Relaxed structures: K2CdSiTe4

Films of K2CdSiTe4 with (100) faces were cut to different thicknesses. Each has the bulk's composition, and bare surfaces. Indices refer to the conventional cell of the ordered crystal (I-42m). The in-plane lattice was held at the bulk's, and all atoms relaxed.

The (100) surface of K2CdSiTe4 (I-42m), 4.2 Å film, relaxed in HSE06 (VASP):
8
Lattice="8.6664 0 0 0 7.2422 0 0 0 15.8613" pbc="T T F"
Te 2.868 1.562 6.564
Te 5.798 5.68 6.564
K 0 0 7.931
Si 4.333 0 7.931
K 0 3.621 7.931
Cd 4.333 3.621 7.931
Te 5.798 1.562 9.297
Te 2.868 5.68 9.297

The (100) surface of K2CdSiTe4 (I-42m), 4.2 Å film, relaxed in PBEsol (GPAW):
8
Lattice="8.4555 0 0 0 7.1058 0 0 0 15.8613" pbc="T T F"
Te 2.779 1.557 6.537
Te 5.677 5.549 6.537
K 0 0 7.931
Si 4.228 0 7.931
K 0 3.553 7.931
Cd 4.228 3.553 7.931
Te 5.677 1.557 9.324
Te 2.779 5.549 9.324

The (100) surface of K2CdSiTe4 (I-42m), 4.2 Å film, relaxed in r2SCAN (VASP):
8
Lattice="8.6305 0 0 0 7.2377 0 0 0 15.8613" pbc="T T F"
Te 2.847 1.567 6.553
Te 5.783 5.671 6.553
K 0 0 7.931
Si 4.315 0 7.931
K 0 3.619 7.931
Cd 4.315 3.619 7.931
Te 5.783 1.567 9.308
Te 2.847 5.671 9.308

The (100) surface of K2CdSiTe4 (I-42m), 8.5 Å film, relaxed in HSE06 (VASP):
16
Lattice="8.6664 0 0 0 7.2422 0 0 0 20.087" pbc="T T F"
Te 2.847 1.513 6.378
Te 5.82 5.729 6.378
Cd 4.333 3.621 7.582
Si 4.333 0 7.749
K 0 3.621 8.039
K 0 0 8.223
Te 5.719 1.599 9.161
Te 2.947 5.643 9.161
Te 1.386 2.022 10.926
Te 7.28 5.22 10.926
K 4.333 3.621 11.864
K 4.333 0 12.048
Si 0 3.621 12.338
Cd 0 0 12.505
Te 7.18 2.108 13.709
Te 1.487 5.134 13.709

The (100) surface of K2CdSiTe4 (I-42m), 8.5 Å film, relaxed in PBEsol (GPAW):
16
Lattice="8.4555 0 0 0 7.1058 0 0 0 20.087" pbc="T T F"
Te 2.779 1.517 6.451
Te 5.677 5.589 6.451
Cd 4.228 3.553 7.745
Si 4.228 0 7.862
K 0 3.553 7.99
K 0 0 8.173
Te 5.635 1.589 9.286
Te 2.82 5.517 9.286
Te 1.408 1.964 10.801
Te 7.048 5.142 10.801
K 4.228 3.553 11.914
K 4.228 0 12.097
Si 0 3.553 12.225
Cd 0 0 12.342
Te 7.006 2.036 13.636
Te 1.449 5.069 13.636

The (100) surface of K2CdSiTe4 (I-42m), 8.5 Å film, relaxed in r2SCAN (VASP):
16
Lattice="8.6305 0 0 0 7.2377 0 0 0 20.087" pbc="T T F"
Te 2.83 1.518 6.39
Te 5.8 5.72 6.39
Cd 4.315 3.619 7.622
Si 4.315 0 7.774
K 0 3.619 8.01
K 0 0 8.215
Te 5.712 1.604 9.195
Te 2.918 5.634 9.195
Te 1.397 2.015 10.892
Te 7.233 5.223 10.892
K 4.315 3.619 11.872
K 4.315 0 12.077
Si 0 3.619 12.313
Cd 0 0 12.465
Te 7.145 2.101 13.697
Te 1.485 5.137 13.697

The (100) surface of K2CdSiTe4 (I-42m), 12.7 Å film, relaxed in HSE06 (VASP):
24
Lattice="8.6664 0 0 0 7.2422 0 0 0 24.3127" pbc="T T F"
Te 2.875 1.519 6.369
Te 5.791 5.723 6.369
Cd 4.333 3.621 7.634
Si 4.333 0 7.766
K 0 3.621 7.875
K 0 0 8.087
Te 5.727 1.593 9.179
Te 2.94 5.649 9.179
Te 1.425 2.066 10.753
Te 7.241 5.176 10.753
Cd 0 0 12.156
K 4.333 0 12.156
Si 0 3.621 12.156
K 4.333 3.621 12.156
Te 7.241 2.066 13.559
Te 1.425 5.176 13.559
Te 2.94 1.593 15.134
Te 5.727 5.649 15.134
K 0 0 16.226
K 0 3.621 16.438
Si 4.333 0 16.546
Cd 4.333 3.621 16.679
Te 5.791 1.519 17.943
Te 2.875 5.723 17.943

The (100) surface of K2CdSiTe4 (I-42m), 12.7 Å film, relaxed in PBEsol (GPAW):
24
Lattice="8.4555 0 0 0 7.1058 0 0 0 24.3127" pbc="T T F"
Te 2.794 1.516 6.475
Te 5.662 5.59 6.475
Cd 4.228 3.553 7.791
Si 4.228 0 7.905
K 0 3.553 7.922
K 0 0 8.142
Te 5.64 1.594 9.322
Te 2.816 5.512 9.322
Te 1.43 2.002 10.734
Te 7.025 5.104 10.734
Cd 0 0 12.156
K 4.228 0 12.156
Si 0 3.553 12.156
K 4.228 3.553 12.156
Te 7.025 2.002 13.579
Te 1.43 5.104 13.579
Te 2.816 1.594 14.99
Te 5.64 5.512 14.99
K 0 0 16.17
Si 4.228 0 16.407
K 0 3.553 16.391
Cd 4.228 3.553 16.522
Te 5.662 1.516 17.837
Te 2.794 5.59 17.837

The (100) surface of K2CdSiTe4 (I-42m), 12.7 Å film, relaxed in r2SCAN (VASP):
24
Lattice="8.6305 0 0 0 7.2377 0 0 0 24.3127" pbc="T T F"
Te 2.855 1.523 6.381
Te 5.775 5.715 6.381
Cd 4.315 3.619 7.663
Si 4.315 0 7.79
K 0 3.619 7.867
K 0 0 8.107
Te 5.718 1.601 9.21
Te 2.913 5.636 9.21
Te 1.432 2.059 10.744
Te 7.198 5.179 10.744
Cd 0 0 12.156
K 4.315 0 12.156
Si 0 3.619 12.156
K 4.315 3.619 12.156
Te 7.198 2.059 13.569
Te 1.432 5.179 13.569
Te 2.913 1.601 15.102
Te 5.718 5.636 15.102
K 0 0 16.206
K 0 3.619 16.446
Si 4.315 0 16.523
Cd 4.315 3.619 16.649
Te 5.775 1.523 17.932
Te 2.855 5.715 17.932
